Relaxed structures: Pmn21 Cu2ZnSiS4(010) on I4/mcm BaTe2(100)

3 cells of Cu2ZnSiS4(010) on 2 of BaTe2(100), with [100] along [010]; the film is strained by −1.1% and −2.3% in the plane and +1.6% along its normal. The learned potential PET-MAD placed the film on the substrate, for up to three pairs of terminations. DFT then relaxed up to 6 Å on each side of the interface, with the rest of the substrate held and the rest of the film rigid, and the same atoms of each slab alone.

The interface (28 Ba, 36 Cu, 72 S, 18 Si, 56 Te and 18 Zn atoms), relaxed in r2SCAN+rVV10:
228
Lattice="7.2063 0 0 0 17.8812 0 0 0 57.6" pbc="T T F"
Te 2.488 0.007 7.186
Te 4.719 4.472 7.183
Te 2.488 8.947 7.186
Te 4.719 13.412 7.183
Ba 0 2.237 8.337
Ba 0.005 6.707 8.334
Ba 0 11.178 8.337
Ba 0.005 15.647 8.334
Te 4.51 -0.001 9.092
Te 2.7 4.472 9.09
Te 4.51 8.939 9.092
Te 2.7 13.412 9.09
Te 0.953 -0.001 10.836
Te 6.254 4.476 10.836
Te 0.953 8.94 10.836
Te 6.254 13.417 10.836
Ba 3.601 2.234 11.807
Ba 3.602 6.705 11.808
Ba 3.601 11.175 11.807
Ba 3.602 15.646 11.808
Te 6.219 0 12.823
Te 0.987 4.47 12.823
Te 6.219 8.941 12.823
Te 0.987 13.411 12.823
Te 2.616 0 14.452
Te 4.59 4.47 14.452
Te 2.616 8.941 14.452
Te 4.59 13.411 14.452
Ba 0 2.235 15.439
Ba 0 6.706 15.439
Ba 0 11.176 15.439
Ba 0 15.646 15.439
Te 4.59 0 16.426
Te 2.616 4.47 16.426
Te 4.59 8.941 16.426
Te 2.616 13.411 16.426
Te 0.987 0 18.055
Te 6.219 4.47 18.055
Te 0.987 8.941 18.055
Te 6.219 13.411 18.055
Ba 3.603 2.235 19.042
Ba 3.603 6.706 19.042
Ba 3.603 11.176 19.042
Ba 3.603 15.646 19.042
Te 6.219 0 20.029
Te 0.987 4.47 20.029
Te 6.219 8.941 20.029
Te 0.987 13.411 20.029
Te 2.616 0 21.658
Te 4.59 4.47 21.658
Te 2.616 8.941 21.658
Te 4.59 13.411 21.658
Ba 0 2.235 22.645
Ba 0 6.706 22.645
Ba 0 11.176 22.645
Ba 0 15.646 22.645
Te 4.59 0 23.633
Te 2.616 4.47 23.633
Te 4.59 8.941 23.633
Te 2.616 13.411 23.633
Te 0.987 0 25.261
Te 6.219 4.47 25.261
Te 0.987 8.941 25.261
Te 6.219 13.411 25.261
Ba 3.608 6.721 26.203
Ba 3.585 11.171 26.226
Ba 3.625 2.226 26.322
Ba 3.595 15.629 26.337
Te 6.221 8.937 27.247
Te 0.963 4.516 27.271
Te 6.403 0.018 27.421
Te 0.874 13.36 27.355
Te 2.413 8.925 28.614
Te 4.863 4.641 28.758
Te 4.689 13.199 28.953
Te 2.425 17.841 29.073
Ba 0.045 6.818 29.825
Ba 7.141 10.98 29.921
Ba 0.143 2.433 29.966
Ba 7.134 15.554 30.007
Te 4.445 8.81 30.441
Te 2.729 4.72 30.509
Te 4.751 0.33 30.579
Te 2.544 13.17 30.734
Cu 2.17 11.614 32.749
S 1.889 9.367 32.825
S 5.512 3.433 32.905
S 5.575 15.174 32.907
Cu 5.175 17.393 32.94
S 1.623 3.212 32.977
Cu 2.165 5.435 32.973
S 5.766 9.419 33.034
S 1.723 15.478 33.009
Cu 5.644 5.535 33.563
Cu 5.65 11.518 33.679
Cu 1.67 17.55 33.704
S 0.336 6.565 33.877
S 0.355 12.534 33.944
S 6.935 0.566 34.009
Zn 3.768 8.758 34.042
Si 7.122 2.702 34.11
Zn 3.612 2.767 34.083
Si 0.276 8.731 34.064
Si 0.076 14.664 34.072
Zn 3.638 14.687 34.095
S 3.618 0.444 34.323
S 3.744 6.422 34.264
S 3.724 12.365 34.299
S 0.02 3.391 36.123
Zn 0.116 5.706 36.066
S 0.191 9.328 36.114
Zn 0.148 11.644 36.109
S 0.038 15.279 36.116
Zn 0.008 17.588 36.16
S 3.648 3.567 36.265
Si 3.71 5.698 36.279
S 3.75 9.509 36.26
Si 3.727 11.637 36.302
S 3.67 15.476 36.288
Si 3.634 17.605 36.325
Cu 1.839 2.662 37.279
Cu 5.439 2.663 37.306
S 1.979 6.37 37.342
S 5.448 6.373 37.339
Cu 1.967 8.607 37.31
Cu 5.564 8.622 37.282
Cu 1.855 14.575 37.286
Cu 5.462 14.556 37.314
S 1.897 0.416 37.368
S 5.355 0.425 37.385
S 2.002 12.333 37.364
S 5.464 12.316 37.355
S 1.806 3.392 39.453
S 5.585 3.398 39.458
Cu 1.918 5.638 39.517
Cu 5.447 5.645 39.526
S 1.806 9.353 39.453
S 5.585 9.359 39.458
Cu 1.918 11.598 39.517
Cu 5.447 11.605 39.526
S 1.806 15.313 39.453
S 5.585 15.319 39.458
Cu 1.918 17.559 39.517
Cu 5.447 17.566 39.526
S 0.086 0.583 40.493
Si 0.093 2.707 40.534
S 0.086 6.543 40.493
Si 0.093 8.667 40.534
S 0.086 12.504 40.493
Si 0.093 14.628 40.534
S 3.68 0.424 40.748
Zn 3.689 2.738 40.662
S 3.68 6.384 40.748
Zn 3.689 8.699 40.662
S 3.68 12.345 40.748
Zn 3.689 14.659 40.662
S 0.074 3.403 42.549
S 0.074 9.363 42.549
S 0.074 15.324 42.549
Zn 0.086 5.718 42.64
Zn 0.086 11.678 42.64
Zn 0.086 17.639 42.64
S 3.686 3.564 42.807
Si 3.696 5.689 42.763
S 3.686 9.524 42.807
Si 3.696 11.649 42.763
S 3.686 15.485 42.807
Si 3.696 17.61 42.763
S 1.983 0.416 43.841
S 5.408 0.414 43.844
Cu 1.838 2.662 43.771
Cu 5.519 2.661 43.784
S 1.983 6.376 43.841
S 5.408 6.375 43.844
Cu 1.838 8.622 43.771
Cu 5.519 8.621 43.784
S 1.983 12.337 43.841
S 5.408 12.335 43.844
Cu 1.838 14.583 43.771
Cu 5.519 14.582 43.784
S 1.814 3.413 45.915
S 5.556 3.413 45.92
S 1.814 9.373 45.915
S 5.556 9.373 45.92
S 1.814 15.334 45.915
S 5.556 15.333 45.92
Cu 1.948 5.659 46.016
Cu 5.44 5.658 46.022
Cu 1.948 11.62 46.016
Cu 5.44 11.619 46.022
Cu 1.948 17.58 46.016
Cu 5.44 17.579 46.022
S 0.089 0.595 46.959
Si 0.084 2.72 46.956
S 0.089 6.555 46.959
Si 0.084 8.68 46.956
S 0.089 12.515 46.959
Si 0.084 14.641 46.956
Zn 3.684 2.744 47.164
Zn 3.684 8.704 47.164
Zn 3.684 14.665 47.164
S 3.69 0.426 47.269
S 3.69 6.386 47.269
S 3.69 12.347 47.269
S 0.078 3.473 48.947
S 0.078 9.434 48.947
S 0.078 15.394 48.947
Zn 0.087 5.836 49.167
Zn 0.087 11.796 49.167
Zn 0.087 17.756 49.167
S 3.68 3.577 49.337
Si 3.688 5.722 49.324
S 3.68 9.537 49.337
Si 3.688 11.683 49.324
S 3.68 15.498 49.337
Si 3.688 17.643 49.324
Cu 1.84 2.394 49.7
Cu 5.519 2.391 49.694
Cu 1.84 8.354 49.7
Cu 5.519 8.351 49.694
Cu 1.84 14.315 49.7
Cu 5.519 14.312 49.694
S 1.978 0.356 50.45
S 5.399 0.352 50.45
S 1.978 6.317 50.45
S 5.399 6.313 50.45
S 1.978 12.277 50.45
S 5.399 12.273 50.45

The strained slab of Pmn21 Cu2ZnSiS4(010) alone (36 Cu, 72 S, 18 Si and 18 Zn atoms), relaxed in r2SCAN+rVV10:
144
Lattice="7.2063 0 0 0 17.8812 0 0 0 30.72" pbc="T T F"
S 1.812 3.338 6.566
S 5.575 3.338 6.565
S 1.812 9.298 6.566
S 5.575 9.298 6.565
S 1.812 15.258 6.566
S 5.575 15.258 6.565
Cu 1.911 5.398 7.276
Cu 5.471 5.398 7.274
Cu 1.911 11.358 7.276
Cu 5.471 11.358 7.274
Cu 1.911 17.319 7.276
Cu 5.471 17.319 7.274
S 0.088 0.599 7.681
Si 0.09 2.75 7.683
S 0.088 6.559 7.681
Si 0.09 8.711 7.683
S 0.088 12.52 7.681
Si 0.09 14.671 7.683
Zn 3.694 2.826 7.836
Zn 3.694 8.787 7.836
Zn 3.694 14.747 7.836
S 3.691 0.48 8.04
S 3.691 6.44 8.04
S 3.691 12.401 8.04
S 0.09 3.396 9.738
S 0.09 9.356 9.738
S 0.09 15.317 9.738
Zn 0.088 5.707 9.848
Zn 0.088 11.668 9.848
Zn 0.088 17.628 9.848
S 3.696 3.571 10.034
Si 3.693 5.698 10.046
S 3.696 9.531 10.034
Si 3.693 11.658 10.046
S 3.696 15.491 10.034
Si 3.693 17.619 10.046
Cu 1.847 2.675 10.988
Cu 5.544 2.676 10.996
Cu 1.847 8.635 10.988
Cu 5.544 8.637 10.996
Cu 1.847 14.595 10.988
Cu 5.544 14.597 10.996
S 1.958 0.432 11.083
S 5.426 0.433 11.086
S 1.958 6.393 11.083
S 5.426 6.394 11.086
S 1.958 12.353 11.083
S 5.426 12.354 11.086
S 1.811 3.394 13.164
S 5.59 3.4 13.169
Cu 1.923 5.64 13.228
Cu 5.451 5.647 13.238
S 1.811 9.355 13.164
S 5.59 9.361 13.169
Cu 1.923 11.601 13.228
Cu 5.451 11.607 13.238
S 1.811 15.315 13.164
S 5.59 15.321 13.169
Cu 1.923 17.561 13.228
Cu 5.451 17.568 13.238
S 0.09 0.585 14.205
Si 0.098 2.709 14.245
S 0.09 6.545 14.205
Si 0.098 8.669 14.245
S 0.09 12.506 14.205
Si 0.098 14.63 14.245
Zn 3.694 2.74 14.373
Zn 3.694 8.701 14.373
Zn 3.694 14.661 14.373
S 3.685 0.426 14.459
S 3.685 6.386 14.459
S 3.685 12.347 14.459
S 0.079 3.405 16.26
S 0.079 9.365 16.26
S 0.079 15.326 16.26
Zn 0.091 5.72 16.352
Zn 0.091 11.68 16.352
Zn 0.091 17.641 16.352
S 3.691 3.566 16.518
Si 3.7 5.691 16.474
S 3.691 9.526 16.518
Si 3.7 11.651 16.474
S 3.691 15.487 16.518
Si 3.7 17.612 16.474
Cu 1.843 2.664 17.482
Cu 5.524 2.663 17.495
Cu 1.843 8.624 17.482
Cu 5.524 8.623 17.495
Cu 1.843 14.585 17.482
Cu 5.524 14.584 17.495
S 1.988 0.418 17.552
S 5.413 0.416 17.555
S 1.988 6.378 17.552
S 5.413 6.377 17.555
S 1.988 12.339 17.552
S 5.413 12.337 17.555
S 1.819 3.415 19.626
S 5.561 3.414 19.631
S 1.819 9.376 19.626
S 5.561 9.375 19.631
S 1.819 15.336 19.626
S 5.561 15.335 19.631
Cu 1.953 5.661 19.727
Cu 5.445 5.66 19.733
Cu 1.953 11.622 19.727
Cu 5.445 11.621 19.733
Cu 1.953 17.582 19.727
Cu 5.445 17.581 19.733
S 0.093 0.597 20.67
Si 0.089 2.722 20.667
S 0.093 6.557 20.67
Si 0.089 8.682 20.667
S 0.093 12.518 20.67
Si 0.089 14.643 20.667
Zn 3.689 2.746 20.875
Zn 3.689 8.706 20.875
Zn 3.689 14.667 20.875
S 3.695 0.428 20.98
S 3.695 6.388 20.98
S 3.695 12.349 20.98
S 0.083 3.475 22.659
S 0.083 9.436 22.659
S 0.083 15.396 22.659
Zn 0.091 5.838 22.878
Zn 0.091 11.798 22.878
Zn 0.091 17.758 22.878
S 3.685 3.579 23.048
Si 3.692 5.724 23.035
S 3.685 9.539 23.048
Si 3.692 11.685 23.035
S 3.685 15.5 23.048
Si 3.692 17.645 23.035
Cu 1.845 2.396 23.411
Cu 5.524 2.393 23.405
Cu 1.845 8.357 23.411
Cu 5.524 8.353 23.405
Cu 1.845 14.317 23.411
Cu 5.524 14.314 23.405
S 1.982 0.358 24.161
S 5.403 0.354 24.161
S 1.982 6.319 24.161
S 5.403 6.315 24.161
S 1.982 12.279 24.161
S 5.403 12.275 24.161
